Relaxed structures: Pbam Ru5Si3(010) on F-43m ZnS(100)

4 cells of Ru5Si3(010) on 6 of ZnS(100), with [100] along [001]; the film is strained by +2.7% and +0.3% in the plane and −1.1% along its normal. The learned potential PET-MAD placed the film on the substrate, for up to three pairs of terminations. DFT then relaxed up to 6 Å on each side of the interface, with the rest of the substrate held and the rest of the film rigid, and the same atoms of each slab alone.

The interface (60 Ru, 42 S, 36 Si and 42 Zn atoms), relaxed in r2SCAN+rVV10:
180
Lattice="3.7975 3.7975 0 -11.3925 11.3925 0 0 0 46.08" pbc="T T F"
S -0.004 1.899 6.609
S -3.802 5.696 6.609
S -7.599 9.494 6.609
Zn -0.004 0.452 8.218
Zn -0.002 3.349 8.216
Zn -3.801 4.25 8.218
Zn -3.8 7.146 8.216
Zn -7.599 8.047 8.218
Zn -7.597 10.944 8.216
S -1.901 3.8 9.48
S 1.893 3.801 9.482
S -5.699 7.598 9.48
S -1.905 7.598 9.482
S -9.496 11.395 9.48
S -5.702 11.396 9.482
Zn -1.876 5.699 10.834
Zn 1.87 5.699 10.836
Zn -5.673 9.497 10.834
Zn -1.927 9.497 10.836
Zn -9.471 13.294 10.834
Zn -5.725 13.294 10.836
S -0.003 1.899 12.162
S -3.8 5.696 12.162
S -0.003 5.697 12.191
S -7.598 9.494 12.162
S -3.8 9.494 12.191
S -7.598 13.292 12.191
Zn 0 0 13.517
Zn -3.797 3.797 13.517
Zn 0 3.797 13.517
Zn -7.595 7.595 13.517
Zn -3.797 7.595 13.517
Zn -7.595 11.393 13.517
S -1.899 3.798 14.859
S 1.899 3.797 14.859
S -5.696 7.595 14.859
S -1.899 7.595 14.859
S -9.494 11.393 14.859
S -5.696 11.393 14.859
Zn -1.899 1.899 16.202
Zn 1.899 1.899 16.202
Zn -5.696 5.696 16.202
Zn -1.899 5.696 16.202
Zn -9.494 9.494 16.202
Zn -5.696 9.494 16.202
S 0 1.899 17.545
S -3.797 5.696 17.545
S 0 5.696 17.545
S -7.595 9.494 17.545
S -3.797 9.494 17.545
S -7.595 13.291 17.545
Zn 0 0 18.887
Zn -3.797 3.797 18.887
Zn 0 3.797 18.887
Zn -7.595 7.595 18.887
Zn -3.797 7.595 18.887
Zn -7.595 11.393 18.887
S -1.886 3.761 20.23
S -1.9 7.581 20.218
S -5.712 7.656 20.189
S -9.491 11.407 20.238
S -5.687 11.366 20.217
S 1.895 3.779 20.268
Zn -5.736 5.753 21.455
Zn -5.7 13.275 21.522
Zn -1.85 5.653 21.558
Zn 1.881 5.684 21.612
Zn -5.723 9.493 21.599
Zn -9.418 13.284 21.655
S -3.842 5.745 22.72
S -0.011 1.809 22.943
S -7.628 9.51 22.927
S -3.784 9.488 22.908
S -0.005 5.782 23.025
S -7.479 13.128 22.968
Zn -0.019 3.771 24.221
Zn -3.317 7.571 24.196
Zn -0.669 7.799 24.245
Zn -10.832 11.267 24.233
Zn -4.02 11.357 24.173
Zn -7.828 11.164 24.627
S 2.088 2.569 25.336
S -2.25 4.803 25.281
S -5.429 7.545 25.426
Ru -4.123 5.86 26.174
Ru -7.057 8.859 26.211
Ru -1.348 3.015 26.311
Ru -9.607 11.906 26.367
Si -2.042 7.988 26.539
Si -4.912 10.918 26.603
Si 0.753 5.254 26.706
Si -7.453 13.98 26.656
Ru -4.421 8.528 27.195
Ru -7.205 11.277 27.221
Ru 1.042 2.932 27.345
Ru -1.582 5.641 27.274
Ru -6.362 6.598 27.722
Ru -0.681 0.899 27.809
Ru -3.54 3.725 27.798
Ru -9.227 9.434 27.757
Si -4.089 6.034 28.6
Si -6.95 8.836 28.633
Si -1.271 3.189 28.715
Si -9.863 11.627 28.756
Ru -8.168 13.351 28.804
Ru -2.387 7.75 28.904
Ru -5.183 10.545 28.946
Ru 0.441 4.903 29.032
Ru -2.251 5.072 29.936
Ru -5.058 7.888 29.902
Ru -7.873 10.728 29.913
Si -6.085 12.605 29.915
Ru 0.628 2.187 29.969
Si 2.515 4.013 29.954
Si -0.33 7.015 29.987
Si -3.11 9.813 29.961
Ru -2.057 2.358 30.998
Ru -4.903 5.229 31.011
Ru -7.766 8.058 30.983
Ru -10.62 10.863 30.959
Si -3.198 6.929 31.332
Si -6.052 9.74 31.349
Si -8.902 12.587 31.338
Si -0.38 4.046 31.365
Ru 1.933 3.502 32.142
Ru -0.915 6.35 32.142
Ru -3.763 9.198 32.142
Ru -6.611 12.046 32.142
Ru 0.034 1.605 32.581
Ru -2.814 4.453 32.581
Ru -5.662 7.301 32.581
Ru -8.51 10.149 32.581
Si 1.575 5.997 33.439
Si -1.273 8.845 33.439
Si -4.121 11.693 33.439
Si -6.969 14.541 33.439
Ru -0.149 4.271 33.74
Ru -2.997 7.119 33.74
Ru -5.845 9.967 33.74
Ru -8.693 12.815 33.74
Si 0.632 2.206 34.751
Ru 2.527 4.103 34.756
Si -2.216 5.054 34.751
Ru -0.321 6.951 34.756
Si -5.064 7.902 34.751
Ru -3.17 9.799 34.756
Si -7.912 10.75 34.751
Ru -6.018 12.647 34.756
Ru -1.43 2.992 35.798
Ru -4.278 5.84 35.798
Ru -7.126 8.688 35.798
Ru -9.975 11.537 35.798
Si 0.659 5.082 36.174
Si -2.189 7.93 36.174
Si -5.037 10.778 36.174
Si -7.885 13.626 36.174
Ru 1.217 2.792 36.939
Ru -1.631 5.64 36.939
Ru -4.479 8.489 36.939
Ru -7.327 11.337 36.939
Ru -0.689 0.884 37.341
Ru -3.537 3.732 37.341
Ru -6.385 6.58 37.341
Ru -9.233 9.428 37.341
Si -1.198 3.228 38.202
Si -4.046 6.077 38.202
Si -6.894 8.925 38.202
Si -9.742 11.773 38.202
Ru 0.509 4.932 38.623
Ru -2.339 7.78 38.623
Ru -5.187 10.629 38.623
Ru -8.035 13.477 38.623
Ru 0.533 2.113 39.448
Ru -2.315 4.961 39.448
Ru -5.163 7.809 39.448
Ru -8.011 10.657 39.448
Si 2.499 4.078 39.527
Si -0.349 6.926 39.527
Si -3.197 9.774 39.527
Si -6.045 12.622 39.527

The strained slab of Pbam Ru5Si3(010) alone (60 Ru and 36 Si atoms), relaxed in r2SCAN+rVV10:
96
Lattice="3.7975 3.7975 0 -11.3925 11.3925 0 0 0 26.88" pbc="T T F"
Ru -3.835 6.264 6.948
Ru -9.534 11.956 6.946
Ru -0.969 3.432 6.957
Ru -6.67 9.126 6.955
Si 0.937 5.339 7.054
Si -1.91 8.19 7.055
Si -4.76 11.036 7.054
Si -7.603 13.886 7.056
Ru 1.267 2.806 7.751
Ru -1.595 5.667 7.751
Ru -4.433 8.506 7.751
Ru -7.291 11.364 7.751
Ru -0.721 0.838 8.095
Ru -3.565 3.681 8.093
Ru -6.417 6.535 8.095
Ru -9.26 9.378 8.096
Si -1.359 3.044 9.187
Si -4.208 5.891 9.185
Si -7.053 8.742 9.187
Si -9.904 11.587 9.184
Ru 0.448 4.849 9.366
Ru -2.395 7.704 9.371
Ru -5.248 10.548 9.368
Ru -8.09 13.401 9.372
Ru 0.631 2.18 10.291
Ru -2.221 5.033 10.291
Si -0.284 6.963 10.349
Ru -5.066 7.878 10.291
Ru -7.918 10.729 10.291
Si 2.561 4.12 10.35
Si -3.135 9.815 10.35
Si -5.978 12.66 10.351
Ru -2.061 2.341 11.418
Ru -4.909 5.19 11.419
Ru -7.756 8.038 11.419
Ru -10.605 10.886 11.42
Si -0.357 4.045 11.765
Si -3.205 6.893 11.766
Si -6.053 9.742 11.765
Si -8.902 12.589 11.767
Ru 1.943 3.496 12.552
Ru -0.905 6.344 12.552
Ru -3.753 9.192 12.552
Ru -6.601 12.04 12.552
Ru 0.044 1.598 12.992
Ru -2.804 4.446 12.992
Ru -5.652 7.294 12.992
Ru -8.501 10.143 12.992
Si 1.585 5.991 13.849
Si -1.263 8.839 13.849
Si -4.111 11.687 13.849
Si -6.96 14.535 13.849
Ru -0.139 4.265 14.15
Ru -2.987 7.113 14.15
Ru -5.835 9.961 14.15
Ru -8.684 12.809 14.15
Si 0.642 2.2 15.162
Ru 2.537 4.096 15.167
Si -2.206 5.048 15.162
Ru -0.312 6.944 15.167
Si -5.054 7.896 15.162
Ru -3.16 9.793 15.167
Si -7.903 10.744 15.162
Ru -6.008 12.641 15.167
Ru -1.42 2.986 16.209
Ru -4.268 5.834 16.209
Ru -7.116 8.682 16.209
Ru -9.965 11.53 16.209
Si 0.669 5.076 16.584
Si -2.179 7.924 16.584
Si -5.027 10.772 16.584
Si -7.875 13.62 16.584
Ru 1.227 2.786 17.349
Ru -1.621 5.634 17.349
Ru -4.469 8.482 17.349
Ru -7.317 11.33 17.349
Ru -0.679 0.878 17.751
Ru -3.527 3.726 17.751
Ru -6.375 6.574 17.751
Ru -9.223 9.422 17.751
Si -1.188 3.222 18.612
Si -4.036 6.07 18.612
Si -6.884 8.918 18.612
Si -9.732 11.766 18.612
Ru 0.519 4.926 19.033
Ru -2.329 7.774 19.033
Ru -5.177 10.622 19.033
Ru -8.025 13.47 19.033
Ru 0.543 2.107 19.858
Si 2.509 4.072 19.937
Ru -2.305 4.955 19.858
Si -0.339 6.92 19.937
Ru -5.153 7.803 19.858
Si -3.187 9.768 19.937
Ru -8.001 10.651 19.858
Si -6.035 12.616 19.937

The interface (60 Ru, 42 S, 36 Si and 42 Zn atoms), relaxed in r2SCAN+rVV10:
180
Lattice="3.7975 3.7975 0 -11.3925 11.3925 0 0 0 46.08" pbc="T T F"
S -0.004 1.899 6.631
S -3.802 5.696 6.631
S -7.599 9.494 6.631
Zn -0.004 0.452 8.24
Zn -0.002 3.349 8.239
Zn -3.801 4.25 8.24
Zn -3.8 7.146 8.239
Zn -7.599 8.047 8.24
Zn -7.597 10.944 8.239
S -1.901 3.8 9.502
S 1.893 3.801 9.504
S -5.699 7.598 9.502
S -1.905 7.598 9.504
S -9.496 11.395 9.502
S -5.702 11.396 9.504
Zn -1.876 5.699 10.856
Zn 1.87 5.699 10.858
Zn -5.673 9.497 10.856
Zn -1.927 9.497 10.858
Zn -9.471 13.294 10.856
Zn -5.725 13.294 10.858
S -0.003 1.899 12.184
S -3.8 5.696 12.184
S -0.003 5.697 12.213
S -7.598 9.494 12.184
S -3.8 9.494 12.213
S -7.598 13.292 12.213
Zn 0 0 13.539
Zn -3.797 3.797 13.539
Zn 0 3.797 13.539
Zn -7.595 7.595 13.539
Zn -3.797 7.595 13.539
Zn -7.595 11.393 13.539
S -1.899 3.798 14.882
S 1.899 3.797 14.882
S -5.696 7.595 14.882
S -1.899 7.595 14.882
S -9.494 11.393 14.882
S -5.696 11.393 14.882
Zn -1.899 1.899 16.224
Zn 1.899 1.899 16.224
Zn -5.696 5.696 16.224
Zn -1.899 5.696 16.224
Zn -9.494 9.494 16.224
Zn -5.696 9.494 16.224
S 0 1.899 17.567
S -3.797 5.696 17.567
S 0 5.696 17.567
S -7.595 9.494 17.567
S -3.797 9.494 17.567
S -7.595 13.291 17.567
Zn 0 0 18.91
Zn -3.797 3.797 18.91
Zn 0 3.797 18.91
Zn -7.595 7.595 18.91
Zn -3.797 7.595 18.91
Zn -7.595 11.393 18.91
S -1.91 3.764 20.161
S 1.897 3.792 20.211
S -9.491 11.358 20.215
S -5.702 7.611 20.296
S -1.899 7.667 20.259
S -5.67 11.347 20.366
Zn -1.975 5.668 21.405
Zn -1.912 1.919 21.515
Zn 1.826 1.853 21.498
Zn -9.427 9.527 21.635
Zn -5.767 5.771 21.716
Zn -5.557 9.397 21.802
S -0.076 5.553 22.713
S -7.695 13.471 22.8
S -0.039 1.97 22.876
S -3.713 5.735 22.887
S -7.55 9.642 23.085
S -3.702 9.356 23.235
Zn -0.343 7.552 23.856
Zn 0.483 3.829 24.202
Zn 3.177 3.927 24.242
Zn -7.221 11.739 24.205
Zn -2.889 7.454 24.482
Zn -8.3 8.438 24.959
S -9.836 11.126 25.198
S -2.532 2.779 25.306
S -5.509 7.149 25.287
Ru 1.8 4.582 26.346
Ru -0.804 7.179 26.391
Si -5.565 8.984 26.367
Si 0.213 2.627 26.478
Si -2.668 5.598 26.463
Ru -3.624 10.305 26.47
Si -8.055 11.192 26.469
Ru -6.475 13.011 26.485
Ru -1.87 3.5 27.305
Ru -4.736 6.251 27.336
Ru -10.484 11.95 27.312
Ru -7.591 9.149 27.463
Si -2.572 8.407 27.832
Si -5.452 11.248 27.835
Si -8.345 14.142 27.812
Si 0.232 5.603 27.973
Ru 0.761 3.228 28.618
Ru -2.127 6.1 28.647
Ru -4.889 8.896 28.575
Ru -7.813 11.837 28.628
Ru -1.166 1.358 29.035
Ru -3.997 4.174 29.039
Ru -6.827 7.018 29.072
Ru -9.708 9.896 29.095
Si -4.541 6.492 29.816
Si -10.25 12.176 29.828
Si -1.759 3.59 29.946
Si -7.41 9.325 29.905
Ru -2.844 8.177 30.234
Ru -5.697 11.023 30.19
Ru -8.564 13.893 30.224
Ru -0.038 5.297 30.263
Ru 0.138 2.609 31.24
Si 2.068 4.564 31.26
Ru -2.726 5.479 31.255
Si -0.78 7.4 31.261
Ru -5.547 8.333 31.252
Si -3.649 10.245 31.271
Ru -8.394 11.194 31.268
Si -6.509 13.063 31.27
Ru -2.541 2.797 32.29
Ru -5.39 5.645 32.29
Ru -8.238 8.493 32.29
Ru -11.086 11.341 32.29
Si -0.819 4.524 32.589
Si -3.667 7.372 32.589
Si -6.515 10.22 32.589
Si -9.363 13.069 32.589
Ru 1.441 3.926 33.444
Ru -1.407 6.774 33.444
Ru -4.255 9.622 33.444
Ru -7.103 12.47 33.444
Ru -0.458 2.029 33.884
Ru -3.306 4.877 33.884
Ru -6.155 7.725 33.884
Ru -9.003 10.573 33.884
Si 1.083 6.421 34.741
Si -1.765 9.269 34.741
Si -4.614 12.117 34.741
Si -7.462 14.965 34.741
Ru -0.638 4.7 34.994
Ru -3.486 7.548 34.994
Ru -6.334 10.396 34.994
Ru -9.182 13.245 34.994
Si 0.159 2.653 36.067
Ru 2.011 4.503 36.147
Si -2.689 5.501 36.067
Ru -0.837 7.351 36.147
Si -5.537 8.349 36.067
Ru -3.685 10.199 36.147
Si -8.385 11.197 36.067
Ru -6.533 13.047 36.147
Ru -1.935 3.405 37.054
Ru -4.784 6.253 37.054
Ru -7.632 9.101 37.054
Ru -10.48 11.949 37.054
Si 0.043 5.382 37.249
Si -2.805 8.23 37.249
Si -5.654 11.078 37.249
Si -8.502 13.926 37.249
Ru 0.636 3.131 38.334
Ru -2.212 5.979 38.334
Ru -5.06 8.827 38.334
Ru -7.908 11.675 38.334
Ru -1.196 1.291 38.727
Ru -4.044 4.139 38.727
Ru -6.892 6.987 38.727
Ru -9.74 9.835 38.727
Si -1.445 3.896 39.38
Si -4.293 6.744 39.38
Si -7.141 9.592 39.38
Si -9.989 12.441 39.38
Ru 0.387 5.726 39.484
Ru -2.461 8.574 39.484
Ru -5.309 11.422 39.484
Ru -8.158 14.27 39.484

The strained slab of Pbam Ru5Si3(010) alone (60 Ru and 36 Si atoms), relaxed in r2SCAN+rVV10:
96
Lattice="3.7975 3.7975 0 -11.3925 11.3925 0 0 0 26.88" pbc="T T F"
Si 0.198 2.534 6.934
Si -2.811 5.544 6.934
Si -5.499 8.23 6.933
Si -8.509 11.239 6.934
Ru 1.95 4.482 7.012
Ru -0.865 7.296 7.012
Ru -3.747 10.178 7.012
Ru -6.561 12.993 7.012
Ru -1.737 3.609 7.766
Ru -7.433 9.305 7.765
Ru -4.857 6.185 7.918
Ru -10.554 11.882 7.918
Si -2.752 8.29 8.146
Si -8.449 13.986 8.146
Si 0.346 5.693 8.293
Si -5.35 11.389 8.292
Ru 0.773 3.205 9.111
Ru -2.142 6.119 9.111
Ru -4.924 8.901 9.111
Ru -7.837 11.814 9.111
Ru -1.2 1.409 9.515
Ru -3.937 4.147 9.515
Ru -6.896 7.105 9.515
Ru -9.633 9.843 9.515
Si -1.677 3.67 10.262
Si -4.534 6.51 10.304
Si -7.373 9.366 10.261
Si -10.23 12.206 10.305
Ru -0.009 5.337 10.638
Ru -2.797 8.246 10.629
Ru -5.705 11.033 10.638
Ru -8.493 13.942 10.628
Ru 0.181 2.654 11.721
Si 2.067 4.579 11.717
Ru -2.694 5.529 11.721
Si -0.766 7.412 11.717
Ru -5.516 8.35 11.721
Si -3.629 10.276 11.717
Ru -8.39 11.225 11.721
Si -6.462 13.109 11.717
Ru -2.52 2.824 12.737
Ru -5.369 5.672 12.737
Ru -8.217 8.52 12.737
Ru -11.065 11.368 12.737
Si -0.797 4.551 13.035
Si -3.646 7.4 13.035
Si -6.494 10.248 13.035
Si -9.342 13.096 13.035
Ru 1.462 3.953 13.891
Ru -1.386 6.801 13.891
Ru -4.234 9.649 13.891
Ru -7.082 12.498 13.891
Ru -0.437 2.056 14.33
Ru -3.285 4.904 14.33
Ru -6.133 7.752 14.33
Ru -8.982 10.6 14.33
Si 1.104 6.448 15.187
Si -1.744 9.296 15.187
Si -4.592 12.145 15.187
Si -7.441 14.993 15.187
Ru -0.616 4.728 15.441
Ru -3.465 7.576 15.441
Ru -6.313 10.424 15.441
Ru -9.161 13.272 15.441
Si 0.18 2.68 16.514
Si -2.668 5.528 16.514
Si -5.516 8.376 16.514
Si -8.364 11.224 16.514
Ru 2.032 4.53 16.593
Ru -0.816 7.378 16.593
Ru -3.664 10.226 16.593
Ru -6.512 13.074 16.593
Ru -1.914 3.432 17.5
Ru -4.763 6.28 17.5
Ru -7.611 9.128 17.5
Ru -10.459 11.976 17.5
Si 0.064 5.409 17.695
Si -2.784 8.257 17.695
Si -5.632 11.105 17.695
Si -8.481 13.953 17.695
Ru 0.657 3.158 18.78
Ru -2.191 6.006 18.78
Ru -5.039 8.854 18.78
Ru -7.887 11.702 18.78
Ru -1.175 1.318 19.173
Ru -4.023 4.166 19.173
Ru -6.871 7.014 19.173
Ru -9.719 9.862 19.173
Si -1.424 3.924 19.827
Si -4.272 6.772 19.827
Si -7.12 9.62 19.827
Si -9.968 12.468 19.827
Ru 0.408 5.753 19.93
Ru -2.44 8.601 19.93
Ru -5.288 11.45 19.93
Ru -8.136 14.298 19.93

The interface (60 Ru, 42 S, 36 Si and 42 Zn atoms), relaxed in r2SCAN+rVV10:
180
Lattice="3.7975 3.7975 0 -11.3925 11.3925 0 0 0 44.8" pbc="T T F"
Zn 1.893 1.901 6.598
Zn -1.904 5.698 6.598
Zn -5.702 9.496 6.598
S -0.214 1.901 6.798
S -4.012 5.699 6.798
S 0.205 5.699 6.794
S -7.809 9.496 6.798
S -3.593 9.496 6.794
S -7.39 13.294 6.794
Zn -0.002 0.001 8.185
Zn -3.799 3.799 8.185
Zn -0.002 3.801 8.185
Zn -7.597 7.596 8.185
Zn -3.8 7.598 8.185
Zn -7.597 11.396 8.185
S -1.901 3.815 9.537
S 1.896 3.783 9.535
S -5.698 7.613 9.537
S -1.901 7.58 9.535
S -9.496 11.41 9.537
S -5.699 11.378 9.535
Zn -1.898 1.899 10.875
Zn 1.899 1.901 10.896
Zn -5.696 5.696 10.875
Zn -1.898 5.698 10.896
Zn -9.493 9.494 10.875
Zn -5.696 9.496 10.896
S 0 1.899 12.219
S -3.797 5.696 12.219
S 0 5.696 12.219
S -7.595 9.494 12.219
S -3.797 9.494 12.219
S -7.595 13.291 12.219
Zn 0 0 13.561
Zn -3.797 3.797 13.561
Zn 0 3.797 13.561
Zn -7.595 7.595 13.561
Zn -3.797 7.595 13.561
Zn -7.595 11.393 13.561
S -1.899 3.798 14.904
S 1.899 3.797 14.904
S -5.696 7.595 14.904
S -1.899 7.595 14.904
S -9.494 11.393 14.904
S -5.696 11.393 14.904
Zn -1.899 1.899 16.246
Zn 1.899 1.899 16.246
Zn -5.696 5.696 16.246
Zn -1.899 5.696 16.246
Zn -9.494 9.494 16.246
Zn -5.696 9.494 16.246
S 0 1.899 17.589
S -3.797 5.696 17.589
S 0 5.696 17.589
S -7.595 9.494 17.589
S -3.797 9.494 17.589
S -7.595 13.291 17.589
Zn -3.781 3.788 18.919
Zn -0.014 3.798 18.943
Zn -3.765 7.61 18.881
Zn -3.854 11.381 18.917
Zn -11.381 11.384 18.974
Zn -7.601 11.4 18.955
S -5.69 7.648 20.152
S -1.898 7.6 20.219
S 1.877 3.729 20.303
S -1.916 3.879 20.291
S -5.704 11.38 20.319
S -9.472 11.389 20.356
Zn -5.55 5.771 21.431
Zn 1.812 5.69 21.515
Zn -5.729 9.405 21.616
Zn -2.039 5.79 21.694
Zn -9.427 9.498 21.696
Zn -9.489 13.282 21.789
S -3.67 9.512 22.635
S -0.154 1.814 22.921
S -0.041 6.011 22.868
S -7.499 13.011 23.006
S -3.997 5.728 23.161
S -7.545 9.122 23.292
Zn -0.664 3.988 23.705
Zn -2.862 7.846 23.908
Zn -6.074 10.97 23.997
Ru -3.573 10.825 24.635
Ru -0.388 7.655 24.697
Ru -6.156 13.51 24.908
Ru -1.231 1.242 24.995
Si -1.93 6.026 25.429
Si -4.896 8.985 25.417
Si 0.929 3.353 25.528
Si -7.924 11.967 25.5
Ru -4.41 6.492 25.632
Ru -7.393 9.505 25.819
Ru -1.561 3.698 25.991
Ru -10.263 12.244 26.033
Ru -2.619 8.543 26.364
Ru 0.317 5.644 26.531
Ru -5.476 11.388 26.501
Ru -8.315 14.18 26.517
Si -4.076 4.182 27.134
Si -6.925 7.013 27.094
Si -9.791 9.81 27.366
Si -1.275 1.3 27.464
Ru -5.243 8.649 27.622
Ru -2.437 5.892 27.652
Ru -8.092 11.49 27.746
Ru 0.436 2.967 27.759
Ru -5.098 5.975 28.562
Si -3.141 7.987 28.641
Ru -7.9 8.79 28.616
Ru -10.787 11.672 28.637
Ru -2.268 3.202 28.675
Si -0.41 5.062 28.673
Si -6.001 10.69 28.678
Si -8.833 13.619 28.713
Ru 1.705 4.283 29.716
Ru -1.141 7.112 29.718
Ru -3.98 9.946 29.731
Ru -6.804 12.796 29.713
Si -0.404 2.161 30.078
Si -3.262 5.029 30.056
Si -6.075 7.824 30.052
Si -8.922 10.671 30.078
Ru -0.939 4.454 30.852
Ru -3.787 7.302 30.852
Ru -6.635 10.15 30.852
Ru -9.484 12.998 30.852
Ru 0.959 6.354 31.292
Ru -1.889 9.202 31.292
Ru -4.737 12.05 31.292
Ru -7.585 14.898 31.292
Si 1.551 4.101 32.149
Si -1.298 6.949 32.149
Si -4.146 9.797 32.149
Si -6.994 12.645 32.149
Ru -0.173 2.375 32.45
Ru -3.021 5.223 32.45
Ru -5.87 8.071 32.45
Ru -8.718 10.919 32.45
Si -2.241 3.158 33.461
Ru -0.346 5.055 33.467
Si -5.089 6.006 33.461
Ru -3.194 7.903 33.467
Si -7.937 8.854 33.461
Ru -6.042 10.751 33.467
Si -10.785 11.702 33.461
Ru -8.89 13.599 33.467
Ru 2.343 4.894 34.509
Ru -0.505 7.742 34.509
Ru -3.353 10.59 34.509
Ru -6.201 13.438 34.509
Si 0.635 3.186 34.884
Si -2.213 6.034 34.884
Si -5.061 8.882 34.884
Si -7.909 11.73 34.884
Ru -1.655 3.744 35.649
Ru -4.503 6.593 35.649
Ru -7.352 9.441 35.649
Ru -10.2 12.289 35.649
Ru 0.236 5.634 36.051
Ru -2.612 8.482 36.051
Ru -5.46 11.33 36.051
Ru -8.308 14.178 36.051
Si -1.222 1.332 36.912
Si -4.07 4.18 36.912
Si -6.919 7.029 36.912
Si -9.767 9.877 36.912
Ru 0.485 3.036 37.333
Ru -2.364 5.884 37.333
Ru -5.212 8.733 37.333
Ru -8.06 11.581 37.333
Ru -2.339 3.065 38.158
Si -0.373 5.03 38.237
Ru -5.188 5.913 38.158
Si -3.221 7.878 38.237
Ru -8.036 8.761 38.158
Si -6.069 10.726 38.237
Ru -10.884 11.609 38.158
Si -8.917 13.575 38.237
